Relaxed structures from a DFT study of an adlayer of CuCp on Al-terminated θ-CuAl2(001)

They can include metastable forms and reference structures, such as a clean host or a free molecule. Learned potentials proposed many of the starting structures, and made any amorphous part.

A slab (Al80C15Cu33H15), relaxed in rev-vdW-DF2 with the first 60 atoms held:
143
Lattice="13.5152 0 0 0 13.5152 0 0 0 27.5" pbc="T T F"
Al 2.275 0.068 6
Al 5.474 0.428 6
Al 13.447 2.275 6
Al 3.131 2.635 6
Al 7.681 2.771 6
Al 10.88 3.131 6
Al 5.338 4.978 6
Al 8.537 5.338 6
Al 13.087 5.474 6
Al 2.771 5.834 6
Al 10.744 7.681 6
Al 0.428 8.041 6
Al 4.978 8.177 6
Al 8.177 8.537 6
Al 2.635 10.384 6
Al 5.834 10.744 6
Al 10.384 10.88 6
Al 0.068 11.24 6
Al 8.041 13.087 6
Al 11.24 13.447 6
Cu 0 0 7.218
Cu 9.461 1.352 7.218
Cu 5.406 2.703 7.218
Cu 1.352 4.055 7.218
Cu 10.812 5.406 7.218
Cu 6.758 6.758 7.218
Cu 2.703 8.109 7.218
Cu 12.164 9.461 7.218
Cu 8.109 10.812 7.218
Cu 4.055 12.164 7.218
Al 3.987 0.924 8.435
Al 7.186 1.284 8.435
Al 11.736 1.419 8.435
Al 1.419 1.779 8.435
Al 9.393 3.627 8.435
Al 12.591 3.987 8.435
Al 3.627 4.122 8.435
Al 6.826 4.482 8.435
Al 1.284 6.33 8.435
Al 4.482 6.69 8.435
Al 9.033 6.826 8.435
Al 12.232 7.186 8.435
Al 6.69 9.033 8.435
Al 9.889 9.393 8.435
Al 0.924 9.529 8.435
Al 4.122 9.889 8.435
Al 12.096 11.736 8.435
Al 1.779 12.096 8.435
Al 6.33 12.232 8.435
Al 9.529 12.591 8.435
Cu 0 0 9.653
Cu 9.461 1.352 9.653
Cu 5.406 2.703 9.653
Cu 1.352 4.055 9.653
Cu 10.812 5.406 9.653
Cu 6.758 6.758 9.653
Cu 2.703 8.109 9.653
Cu 12.164 9.461 9.653
Cu 8.109 10.812 9.653
Cu 4.055 12.164 9.653
Al 13.427 2.264 10.835
Al 3.098 2.581 10.774
Al 10.86 3.108 10.799
Al 5.294 4.972 10.783
Al 2.76 5.836 10.81
Al 10.732 7.661 10.786
Al 5.008 8.186 10.817
Al 8.213 8.511 10.8
Al 5.851 10.721 10.787
Al 10.412 10.858 10.825
Al 0.089 11.241 10.835
Al 11.236 13.414 10.796
Al 2.27 0.046 10.85
Al 5.456 0.425 10.906
Al 7.671 2.792 10.891
Al 8.55 5.285 10.913
Al 13.097 5.527 10.87
Al 2.621 10.374 10.855
Al 7.983 13.08 10.871
Al 0.475 8.023 10.952
Cu 0.003 0.014 12.114
Cu 9.396 1.324 12.138
Cu 5.342 2.664 12.074
Cu 1.289 4.064 12.129
Cu 10.802 5.353 12.077
Cu 6.804 6.677 12.078
Cu 2.754 8.104 12.096
Cu 12.23 9.423 12.068
Cu 8.18 10.781 12.103
Cu 4.094 12.17 12.084
Al 12.522 3.816 13.033
Al 9.722 12.515 13.036
Al 7.116 1.187 13.087
Al 11.677 1.323 13.139
Al 1.54 1.743 13.07
Al 3.555 4.064 13.071
Al 4.423 6.613 13.132
Al 9.832 9.223 13.093
Al 4.242 9.745 13.116
Al 6.498 4.443 13.215
Al 11.95 7.186 13.189
Al 6.887 8.959 13.219
Al 1.699 12.046 13.163
Al 9.662 3.497 13.307
Al 1.552 6.249 13.274
Al 6.262 11.678 13.312
Al 12.256 11.753 13.257
Al 4.018 0.917 13.37
Al 9.055 6.658 13.378
Al 1.014 9.457 13.371
Cu 6.541 6.848 14.444
Cu 11.961 9.584 14.42
Cu 3.819 11.853 14.435
C 6.508 0.512 14.935
C 8.794 4.196 15.025
C 0.729 6.959 14.997
C 7.247 4.128 15.109
C 12.699 6.878 15.085
C 5.02 0.857 15.195
C 9.064 5.707 15.238
C 0.999 8.469 15.212
C 6.555 12.493 15.156
H 12.307 5.904 15.42
H 6.839 3.167 15.451
H 7.512 12.101 15.532
H 4.838 1.86 15.612
H 1.984 8.708 15.641
H 7.158 1.008 15.689
H 10.048 5.943 15.669
H 1.167 6.382 15.841
H 9.222 3.618 15.876
C 12.305 8.042 15.931
C 6.855 5.293 15.954
C 7.907 6.196 16.033
C 13.352 8.952 16.004
C 5.364 12.176 15.991
C 4.492 13.254 16.016
H 5.923 5.351 16.521
H 11.375 8.1 16.503
H 13.37 9.836 16.645
H 5.259 11.264 16.582
H 3.596 13.321 16.637
H 7.931 7.074 16.683

A slab (Al80C15Cu33H15), relaxed in rev-vdW-DF2 with the first 60 atoms held:
143
Lattice="13.5152 0 0 0 13.5152 0 0 0 27.5" pbc="T T F"
Al 2.275 0.068 6
Al 5.474 0.428 6
Al 13.447 2.275 6
Al 3.131 2.635 6
Al 7.681 2.771 6
Al 10.88 3.131 6
Al 5.338 4.978 6
Al 8.537 5.338 6
Al 13.087 5.474 6
Al 2.771 5.834 6
Al 10.744 7.681 6
Al 0.428 8.041 6
Al 4.978 8.177 6
Al 8.177 8.537 6
Al 2.635 10.384 6
Al 5.834 10.744 6
Al 10.384 10.88 6
Al 0.068 11.24 6
Al 8.041 13.087 6
Al 11.24 13.447 6
Cu 0 0 7.218
Cu 9.461 1.352 7.218
Cu 5.406 2.703 7.218
Cu 1.352 4.055 7.218
Cu 10.812 5.406 7.218
Cu 6.758 6.758 7.218
Cu 2.703 8.109 7.218
Cu 12.164 9.461 7.218
Cu 8.109 10.812 7.218
Cu 4.055 12.164 7.218
Al 3.987 0.924 8.435
Al 7.186 1.284 8.435
Al 11.736 1.419 8.435
Al 1.419 1.779 8.435
Al 9.393 3.627 8.435
Al 12.591 3.987 8.435
Al 3.627 4.122 8.435
Al 6.826 4.482 8.435
Al 1.284 6.33 8.435
Al 4.482 6.69 8.435
Al 9.033 6.826 8.435
Al 12.232 7.186 8.435
Al 6.69 9.033 8.435
Al 9.889 9.393 8.435
Al 0.924 9.529 8.435
Al 4.122 9.889 8.435
Al 12.096 11.736 8.435
Al 1.779 12.096 8.435
Al 6.33 12.232 8.435
Al 9.529 12.591 8.435
Cu 0 0 9.653
Cu 9.461 1.352 9.653
Cu 5.406 2.703 9.653
Cu 1.352 4.055 9.653
Cu 10.812 5.406 9.653
Cu 6.758 6.758 9.653
Cu 2.703 8.109 9.653
Cu 12.164 9.461 9.653
Cu 8.109 10.812 9.653
Cu 4.055 12.164 9.653
Al 5.486 0.427 10.796
Al 13.468 2.262 10.791
Al 10.929 3.1 10.782
Al 5.331 4.977 10.81
Al 13.079 5.47 10.834
Al 2.795 5.818 10.816
Al 10.72 7.671 10.786
Al 0.41 8.015 10.796
Al 4.973 8.15 10.842
Al 8.182 8.509 10.766
Al 2.603 10.372 10.805
Al 5.819 10.699 10.795
Al 0.05 11.238 10.798
Al 8.025 13.093 10.789
Al 2.314 0.14 10.863
Al 7.69 2.785 10.885
Al 8.541 5.337 10.891
Al 10.381 10.91 10.925
Al 11.284 13.413 10.936
Al 3.11 2.665 10.957
Cu 0.061 0.003 12.103
Cu 9.535 1.285 12.097
Cu 5.354 2.695 12.105
Cu 1.336 4.088 12.093
Cu 10.806 5.416 12.148
Cu 6.783 6.763 12.124
Cu 2.707 8.108 12.124
Cu 12.096 9.463 12.133
Cu 8.1 10.767 12.1
Cu 4.049 12.137 12.109
Al 12.538 3.826 13.038
Al 9.736 9.027 12.993
Al 1.764 11.94 13.015
Al 6.365 12.283 13.019
Al 9.536 3.594 13.15
Al 1.238 6.356 13.09
Al 4.439 6.55 13.066
Al 12.261 7.181 13.094
Al 6.677 9.017 13.106
Al 0.874 9.448 13.115
Al 4.188 9.855 13.104
Al 6.688 4.585 13.191
Al 9.244 12.604 13.24
Al 4.306 0.754 13.288
Al 7.228 1.355 13.318
Al 1.149 1.904 13.264
Al 12.447 11.621 13.306
Al 11.813 1.264 13.43
Al 3.501 4.095 13.427
Al 8.922 6.481 13.566
Cu 9.348 1.533 14.534
Cu 5.643 2.786 14.539
C 2.189 1.926 15.009
Cu 7.963 3.563 15.004
C 11.602 12.271 15.028
C 3.383 0.94 15.111
C 10.056 12.183 15.078
C 2.863 3.303 15.245
C 11.857 0.265 15.269
H 9.654 11.203 15.38
H 3.117 13.442 15.45
H 12.839 0.504 15.704
H 2.199 4.071 15.672
H 1.484 1.716 15.844
C 9.04 6.385 15.75
H 9.913 7.045 15.808
H 7.316 7.846 15.899
H 12.022 11.686 15.877
C 9.644 13.326 15.945
C 4.376 1.645 15.976
C 10.686 0.719 16.066
C 4.071 2.995 16.058
C 7.712 6.855 16.123
C 9.143 5.032 16.293
H 10.079 4.487 16.403
H 5.159 1.137 16.543
H 8.697 13.373 16.486
H 10.698 1.575 16.745
H 4.568 3.711 16.716
C 7.024 5.832 16.739
C 7.905 4.696 16.873
H 5.986 5.865 17.065
H 7.709 3.815 17.489

A slab (Al80C15Cu33H15), relaxed in rev-vdW-DF2 with the first 60 atoms held:
143
Lattice="13.5152 0 0 0 13.5152 0 0 0 27.5" pbc="T T F"
Al 2.275 0.068 6
Al 5.474 0.428 6
Al 13.447 2.275 6
Al 3.131 2.635 6
Al 7.681 2.771 6
Al 10.88 3.131 6
Al 5.338 4.978 6
Al 8.537 5.338 6
Al 13.087 5.474 6
Al 2.771 5.834 6
Al 10.744 7.681 6
Al 0.428 8.041 6
Al 4.978 8.177 6
Al 8.177 8.537 6
Al 2.635 10.384 6
Al 5.834 10.744 6
Al 10.384 10.88 6
Al 0.068 11.24 6
Al 8.041 13.087 6
Al 11.24 13.447 6
Cu 0 0 7.218
Cu 9.461 1.352 7.218
Cu 5.406 2.703 7.218
Cu 1.352 4.055 7.218
Cu 10.812 5.406 7.218
Cu 6.758 6.758 7.218
Cu 2.703 8.109 7.218
Cu 12.164 9.461 7.218
Cu 8.109 10.812 7.218
Cu 4.055 12.164 7.218
Al 3.987 0.924 8.435
Al 7.186 1.284 8.435
Al 11.736 1.419 8.435
Al 1.419 1.779 8.435
Al 9.393 3.627 8.435
Al 12.591 3.987 8.435
Al 3.627 4.122 8.435
Al 6.826 4.482 8.435
Al 1.284 6.33 8.435
Al 4.482 6.69 8.435
Al 9.033 6.826 8.435
Al 12.232 7.186 8.435
Al 6.69 9.033 8.435
Al 9.889 9.393 8.435
Al 0.924 9.529 8.435
Al 4.122 9.889 8.435
Al 12.096 11.736 8.435
Al 1.779 12.096 8.435
Al 6.33 12.232 8.435
Al 9.529 12.591 8.435
Cu 0 0 9.653
Cu 9.461 1.352 9.653
Cu 5.406 2.703 9.653
Cu 1.352 4.055 9.653
Cu 10.812 5.406 9.653
Cu 6.758 6.758 9.653
Cu 2.703 8.109 9.653
Cu 12.164 9.461 9.653
Cu 8.109 10.812 9.653
Cu 4.055 12.164 9.653
Al 5.468 0.439 10.803
Al 13.427 2.267 10.789
Al 7.706 2.791 10.822
Al 10.899 3.129 10.833
Al 5.306 4.978 10.845
Al 8.543 5.328 10.838
Al 13.091 5.455 10.842
Al 2.791 5.834 10.835
Al 10.726 7.671 10.825
Al 0.41 8.001 10.791
Al 8.175 8.522 10.78
Al 2.615 10.374 10.803
Al 5.793 10.663 10.849
Al 0.061 11.227 10.798
Al 8.013 13.102 10.773
Al 2.305 0.136 10.864
Al 10.398 10.944 10.855
Al 11.267 13.428 10.924
Al 3.173 2.648 10.956
Al 4.937 8.154 10.955
Cu 9.522 1.322 12.078
Cu 5.445 2.719 12.082
Cu 1.392 4.026 12.059
Cu 10.838 5.403 12.137
Cu 6.708 6.774 12.073
Cu 2.669 8.094 12.08
Cu 12.136 9.472 12.126
Cu 8.084 10.805 12.076
Cu 4.038 12.158 12.147
Cu 0.021 13.476 12.078
Al 9.863 9.267 12.999
Al 1.739 11.947 13.024
Al 6.341 12.337 12.998
Al 12.508 3.836 13.104
Al 12.338 7.158 13.086
Al 0.887 9.44 13.124
Al 7.165 1.346 13.168
Al 1.145 1.805 13.186
Al 9.439 3.679 13.222
Al 6.834 4.43 13.16
Al 1.351 6.345 13.197
Al 9.067 6.746 13.2
Al 3.943 9.907 13.21
Al 9.215 12.627 13.209
Al 4.247 0.875 13.255
Al 7.075 8.944 13.267
Al 12.379 11.636 13.302
Al 11.78 1.268 13.371
Al 3.714 4.111 13.358
Al 4.378 6.694 13.354
Cu 9.297 1.536 14.448
Cu 1.146 4.199 14.414
Cu 6.895 6.525 14.445
C 3.431 1.573 14.985
C 4.728 9.232 14.972
C 11.507 12.323 15.02
C 1.886 1.499 15.086
C 6.272 9.266 15.127
C 9.958 12.267 15.089
C 11.785 0.316 15.234
C 3.707 3.081 15.191
C 4.4 7.738 15.19
H 1.49 0.528 15.423
H 9.537 11.3 15.41
H 6.685 10.222 15.486
H 4.699 3.317 15.609
H 3.392 7.537 15.587
H 12.77 0.547 15.664
H 3.872 0.997 15.829
H 4.272 9.837 15.787
C 1.504 2.667 15.933
H 11.924 11.742 15.874
C 9.57 13.431 15.937
C 10.627 0.813 16.026
C 2.556 3.572 15.992
C 5.518 7.211 16.013
C 6.598 8.082 15.974
H 0.58 2.731 16.513
H 8.632 13.5 16.492
H 2.581 4.459 16.629
H 5.452 6.322 16.645
H 7.513 7.982 16.561
H 10.655 1.688 16.678

A slab (Al80C15Cu33H15), relaxed in rev-vdW-DF2 with the first 60 atoms held:
143
Lattice="13.5152 0 0 0 13.5152 0 0 0 27.5" pbc="T T F"
Al 2.275 0.068 6
Al 5.474 0.428 6
Al 13.447 2.275 6
Al 3.131 2.635 6
Al 7.681 2.771 6
Al 10.88 3.131 6
Al 5.338 4.978 6
Al 8.537 5.338 6
Al 13.087 5.474 6
Al 2.771 5.834 6
Al 10.744 7.681 6
Al 0.428 8.041 6
Al 4.978 8.177 6
Al 8.177 8.537 6
Al 2.635 10.384 6
Al 5.834 10.744 6
Al 10.384 10.88 6
Al 0.068 11.24 6
Al 8.041 13.087 6
Al 11.24 13.447 6
Cu 0 0 7.218
Cu 9.461 1.352 7.218
Cu 5.406 2.703 7.218
Cu 1.352 4.055 7.218
Cu 10.812 5.406 7.218
Cu 6.758 6.758 7.218
Cu 2.703 8.109 7.218
Cu 12.164 9.461 7.218
Cu 8.109 10.812 7.218
Cu 4.055 12.164 7.218
Al 3.987 0.924 8.435
Al 7.186 1.284 8.435
Al 11.736 1.419 8.435
Al 1.419 1.779 8.435
Al 9.393 3.627 8.435
Al 12.591 3.987 8.435
Al 3.627 4.122 8.435
Al 6.826 4.482 8.435
Al 1.284 6.33 8.435
Al 4.482 6.69 8.435
Al 9.033 6.826 8.435
Al 12.232 7.186 8.435
Al 6.69 9.033 8.435
Al 9.889 9.393 8.435
Al 0.924 9.529 8.435
Al 4.122 9.889 8.435
Al 12.096 11.736 8.435
Al 1.779 12.096 8.435
Al 6.33 12.232 8.435
Al 9.529 12.591 8.435
Cu 0 0 9.653
Cu 9.461 1.352 9.653
Cu 5.406 2.703 9.653
Cu 1.352 4.055 9.653
Cu 10.812 5.406 9.653
Cu 6.758 6.758 9.653
Cu 2.703 8.109 9.653
Cu 12.164 9.461 9.653
Cu 8.109 10.812 9.653
Cu 4.055 12.164 9.653
Al 2.272 0.083 10.835
Al 3.106 2.592 10.789
Al 5.306 4.971 10.785
Al 13.076 5.487 10.792
Al 2.77 5.823 10.835
Al 10.71 7.685 10.775
Al 0.425 8.025 10.836
Al 4.979 8.166 10.849
Al 8.197 8.522 10.799
Al 2.637 10.378 10.842
Al 5.843 10.709 10.791
Al 10.409 10.892 10.824
Al 0.102 11.236 10.797
Al 11.246 13.45 10.805
Al 5.45 0.423 10.914
Al 13.426 2.245 10.946
Al 7.676 2.8 10.864
Al 10.913 3.119 10.885
Al 8.534 5.319 10.898
Al 7.989 13.095 10.86
Cu 5.361 2.659 12.063
Cu 1.277 4.013 12.07
Cu 10.766 5.425 12.076
Cu 6.772 6.683 12.086
Cu 12.172 9.475 12.11
Cu 8.175 10.801 12.099
Cu 4.096 12.161 12.077
Cu 0.014 13.51 12.077
Cu 9.446 1.358 12.153
Cu 2.688 8.1 12.153
Al 9.675 12.545 13.047
Al 7.137 1.203 13.081
Al 9.299 3.644 13.089
Al 12.162 7.226 13.081
Al 9.881 9.239 13.058
Al 0.946 9.633 13.092
Al 4.24 9.731 13.137
Al 12.171 11.728 13.125
Al 3.537 3.882 13.191
Al 12.574 4.326 13.241
Al 1.185 6.413 13.159
Al 4.308 6.542 13.151
Al 6.891 8.979 13.199
Al 1.745 12.169 13.187
Al 3.96 0.93 13.348
Al 11.674 1.179 13.256
Al 6.272 4.51 13.32
Al 6.27 11.704 13.304
Al 1.39 1.703 13.374
Al 9.036 6.751 13.38
Cu 1.46 4.264 14.437
Cu 6.439 6.908 14.445
Cu 3.856 11.882 14.431
C 6.502 0.542 14.921
C 8.629 4.266 14.937
C 12.367 1.994 14.995
C 12.297 3.538 15.127
C 5.013 0.885 15.169
C 0.358 1.707 15.206
C 7.095 4.233 15.173
C 8.99 5.751 15.197
C 6.547 12.524 15.157
H 11.338 3.932 15.493
H 7.505 12.132 15.532
H 0.584 0.711 15.618
H 4.825 1.895 15.565
H 6.704 3.283 15.565
H 9.996 5.918 15.614
H 7.143 1.044 15.68
H 9.123 3.609 15.688
H 11.782 1.541 15.827
C 0.857 2.847 16.016
C 13.473 3.906 15.968
C 6.797 5.425 16.015
C 7.881 6.288 16.027
C 5.358 12.217 15.998
C 4.486 13.297 16.008
H 0.026 4.822 16.559
H 5.896 5.533 16.622
H 7.959 7.185 16.645
H 5.254 11.315 16.605
H 3.59 13.371 16.629
H 1.745 2.811 16.65

A slab (Al80C20Cu34H20), relaxed in rev-vdW-DF2 with the first 60 atoms held:
154
Lattice="13.5152 0 0 0 13.5152 0 0 0 27.5" pbc="T T F"
Al 2.275 0.068 6
Al 5.474 0.428 6
Al 13.447 2.275 6
Al 3.131 2.635 6
Al 7.681 2.771 6
Al 10.88 3.131 6
Al 5.338 4.978 6
Al 8.537 5.338 6
Al 13.087 5.474 6
Al 2.771 5.834 6
Al 10.744 7.681 6
Al 0.428 8.041 6
Al 4.978 8.177 6
Al 8.177 8.537 6
Al 2.635 10.384 6
Al 5.834 10.744 6
Al 10.384 10.88 6
Al 0.068 11.24 6
Al 8.041 13.087 6
Al 11.24 13.447 6
Cu 0 0 7.218
Cu 9.461 1.352 7.218
Cu 5.406 2.703 7.218
Cu 1.352 4.055 7.218
Cu 10.812 5.406 7.218
Cu 6.758 6.758 7.218
Cu 2.703 8.109 7.218
Cu 12.164 9.461 7.218
Cu 8.109 10.812 7.218
Cu 4.055 12.164 7.218
Al 3.987 0.924 8.435
Al 7.186 1.284 8.435
Al 11.736 1.419 8.435
Al 1.419 1.779 8.435
Al 9.393 3.627 8.435
Al 12.591 3.987 8.435
Al 3.627 4.122 8.435
Al 6.826 4.482 8.435
Al 1.284 6.33 8.435
Al 4.482 6.69 8.435
Al 9.033 6.826 8.435
Al 12.232 7.186 8.435
Al 6.69 9.033 8.435
Al 9.889 9.393 8.435
Al 0.924 9.529 8.435
Al 4.122 9.889 8.435
Al 12.096 11.736 8.435
Al 1.779 12.096 8.435
Al 6.33 12.232 8.435
Al 9.529 12.591 8.435
Cu 0 0 9.653
Cu 9.461 1.352 9.653
Cu 5.406 2.703 9.653
Cu 1.352 4.055 9.653
Cu 10.812 5.406 9.653
Cu 6.758 6.758 9.653
Cu 2.703 8.109 9.653
Cu 12.164 9.461 9.653
Cu 8.109 10.812 9.653
Cu 4.055 12.164 9.653
Al 2.289 0.098 10.788
Al 3.117 2.606 10.788
Al 5.306 4.969 10.79
Al 13.078 5.506 10.79
Al 2.763 5.833 10.845
Al 10.714 7.696 10.788
Al 0.427 8.049 10.845
Al 4.979 8.169 10.845
Al 8.207 8.523 10.788
Al 2.643 10.385 10.845
Al 5.843 10.713 10.79
Al 0.1 11.249 10.79
Al 5.475 0.428 10.906
Al 13.446 2.275 10.906
Al 7.679 2.802 10.862
Al 10.912 3.133 10.862
Al 8.537 5.337 10.906
Al 10.385 10.882 10.906
Al 8.01 13.086 10.862
Al 11.242 13.416 10.862
Cu 0.028 0.05 12.069
Cu 5.378 2.653 12.069
Cu 1.271 4.044 12.079
Cu 10.762 5.434 12.069
Cu 6.768 6.677 12.078
Cu 12.153 9.541 12.078
Cu 8.159 10.784 12.069
Cu 4.135 12.174 12.078
Cu 9.46 1.352 12.152
Cu 2.703 8.109 12.15
Al 7.161 1.201 13.087
Al 11.76 1.502 13.086
Al 9.31 3.651 13.087
Al 9.612 12.567 13.087
Al 3.551 3.88 13.186
Al 1.131 6.511 13.159
Al 4.302 6.537 13.16
Al 11.988 7.262 13.186
Al 6.933 8.957 13.186
Al 1.105 9.682 13.159
Al 4.276 9.708 13.159
Al 1.855 12.339 13.186
Al 6.281 4.513 13.323
Al 12.622 4.532 13.323
Al 6.3 11.687 13.323
Al 12.641 11.705 13.323
Al 3.985 0.936 13.368
Al 1.421 1.768 13.368
Al 9.045 6.827 13.368
Al 9.876 9.392 13.368
Cu 1.509 4.375 14.441
Cu 6.438 6.916 14.441
Cu 12.484 9.303 14.441
Cu 3.897 11.844 14.441
C 6.525 0.54 14.928
C 12.396 2.164 14.928
C 8.649 4.287 14.928
C 10.273 11.931 14.928
C 5.037 0.895 15.174
C 0.368 1.808 15.174
C 12.358 3.696 15.173
C 7.117 4.249 15.173
C 9.005 5.775 15.174
C 9.917 10.444 15.174
C 11.805 11.969 15.173
C 6.563 12.522 15.173
H 0.542 0.798 15.579
H 4.864 1.905 15.58
H 6.73 3.301 15.573
H 11.409 4.082 15.572
H 10.014 5.949 15.58
H 8.907 10.27 15.579
H 7.511 12.136 15.573
H 12.192 12.917 15.573
H 7.172 1.04 15.683
H 11.749 1.663 15.683
H 9.15 3.64 15.683
H 9.772 12.578 15.683
C 0.904 2.909 16.012
C 0.038 3.993 16.011
C 6.819 5.445 16.011
C 7.903 6.311 16.012
C 11.018 9.908 16.012
C 12.102 10.773 16.011
C 5.367 12.225 16.011
C 4.501 13.309 16.012
H 1.803 2.829 16.627
H 0.146 4.888 16.627
H 5.924 5.553 16.627
H 7.983 7.21 16.627
H 10.938 9.008 16.627
H 12.997 10.665 16.627
H 5.259 11.33 16.627
H 3.601 13.389 16.626

A slab (Al80C20Cu34H20), relaxed in rev-vdW-DF2 with the first 60 atoms held:
154
Lattice="13.5152 0 0 0 13.5152 0 0 0 27.5" pbc="T T F"
Al 2.275 0.068 6
Al 5.474 0.428 6
Al 13.447 2.275 6
Al 3.131 2.635 6
Al 7.681 2.771 6
Al 10.88 3.131 6
Al 5.338 4.978 6
Al 8.537 5.338 6
Al 13.087 5.474 6
Al 2.771 5.834 6
Al 10.744 7.681 6
Al 0.428 8.041 6
Al 4.978 8.177 6
Al 8.177 8.537 6
Al 2.635 10.384 6
Al 5.834 10.744 6
Al 10.384 10.88 6
Al 0.068 11.24 6
Al 8.041 13.087 6
Al 11.24 13.447 6
Cu 0 0 7.218
Cu 9.461 1.352 7.218
Cu 5.406 2.703 7.218
Cu 1.352 4.055 7.218
Cu 10.812 5.406 7.218
Cu 6.758 6.758 7.218
Cu 2.703 8.109 7.218
Cu 12.164 9.461 7.218
Cu 8.109 10.812 7.218
Cu 4.055 12.164 7.218
Al 3.987 0.924 8.435
Al 7.186 1.284 8.435
Al 11.736 1.419 8.435
Al 1.419 1.779 8.435
Al 9.393 3.627 8.435
Al 12.591 3.987 8.435
Al 3.627 4.122 8.435
Al 6.826 4.482 8.435
Al 1.284 6.33 8.435
Al 4.482 6.69 8.435
Al 9.033 6.826 8.435
Al 12.232 7.186 8.435
Al 6.69 9.033 8.435
Al 9.889 9.393 8.435
Al 0.924 9.529 8.435
Al 4.122 9.889 8.435
Al 12.096 11.736 8.435
Al 1.779 12.096 8.435
Al 6.33 12.232 8.435
Al 9.529 12.591 8.435
Cu 0 0 9.653
Cu 9.461 1.352 9.653
Cu 5.406 2.703 9.653
Cu 1.352 4.055 9.653
Cu 10.812 5.406 9.653
Cu 6.758 6.758 9.653
Cu 2.703 8.109 9.653
Cu 12.164 9.461 9.653
Cu 8.109 10.812 9.653
Cu 4.055 12.164 9.653
Al 2.276 0.052 10.843
Al 13.428 2.263 10.813
Al 3.099 2.586 10.778
Al 10.866 3.1 10.791
Al 5.294 4.97 10.788
Al 2.757 5.833 10.814
Al 10.735 7.654 10.787
Al 5.006 8.181 10.82
Al 8.214 8.508 10.795
Al 5.846 10.717 10.783
Al 10.416 10.875 10.834
Al 0.113 11.235 10.788
Al 11.244 13.439 10.835
Al 5.45 0.427 10.91
Al 7.672 2.79 10.884
Al 8.559 5.281 10.912
Al 13.098 5.513 10.894
Al 2.63 10.369 10.858
Al 7.972 13.086 10.852
Al 0.47 8.021 10.956
Cu 0.019 0.029 12.091
Cu 9.403 1.327 12.121
Cu 5.348 2.663 12.077
Cu 1.288 4.053 12.134
Cu 10.818 5.317 12.085
Cu 6.811 6.673 12.076
Cu 2.753 8.098 12.099
Cu 12.223 9.43 12.08
Cu 8.174 10.768 12.099
Cu 4.092 12.171 12.085
Al 12.52 3.686 13.029
Al 9.654 12.51 13.021
Al 7.131 1.183 13.086
Al 1.539 1.74 13.08
Al 3.563 4.057 13.079
Al 4.43 6.603 13.134
Al 9.811 9.184 13.081
Al 4.236 9.743 13.123
Al 1.719 12.049 13.148
Al 6.56 4.424 13.191
Al 11.957 7.176 13.181
Al 6.875 8.947 13.222
Al 12.389 11.709 13.202
Al 11.632 1.141 13.309
Al 1.565 6.234 13.283
Al 6.258 11.674 13.299
Al 4.026 0.925 13.381
Al 9.731 3.449 13.354
Al 9.07 6.618 13.38
Al 1.009 9.454 13.378
Cu 6.553 6.825 14.443
Cu 11.898 9.607 14.439
Cu 3.824 11.859 14.44
C 6.525 0.501 14.932
C 8.836 4.172 15.049
C 0.733 6.947 14.999
Cu 11.066 12.678 14.972
C 7.287 4.096 15.095
C 12.701 6.87 15.071
C 6.555 12.48 15.144
C 5.04 0.856 15.199
C 9.085 5.689 15.246
C 1.002 8.459 15.206
H 6.876 3.132 15.425
H 12.307 5.898 15.406
H 7.512 12.071 15.498
H 4.868 1.861 15.619
H 1.985 8.697 15.642
H 7.18 0.983 15.693
H 10.062 5.942 15.681
H 9.243 3.62 15.928
C 6.872 5.255 15.94
H 1.161 6.374 15.851
C 12.305 8.036 15.918
C 7.915 6.169 16.032
C 13.353 8.943 15.993
C 5.371 12.171 15.991
C 4.509 13.257 16.024
H 12.44 1.368 16.379
H 9.734 1.326 16.506
H 5.935 5.301 16.498
H 11.377 8.088 16.493
C 10.394 0.473 16.649
C 11.822 0.493 16.567
H 13.374 9.829 16.63
H 5.262 11.259 16.581
H 7.925 7.045 16.684
H 3.618 13.331 16.652
H 13.336 12.376 16.839
C 12.293 12.686 16.827
C 9.99 12.66 16.962
C 11.161 11.856 17.077
H 8.968 12.324 17.113
H 11.181 10.798 17.328
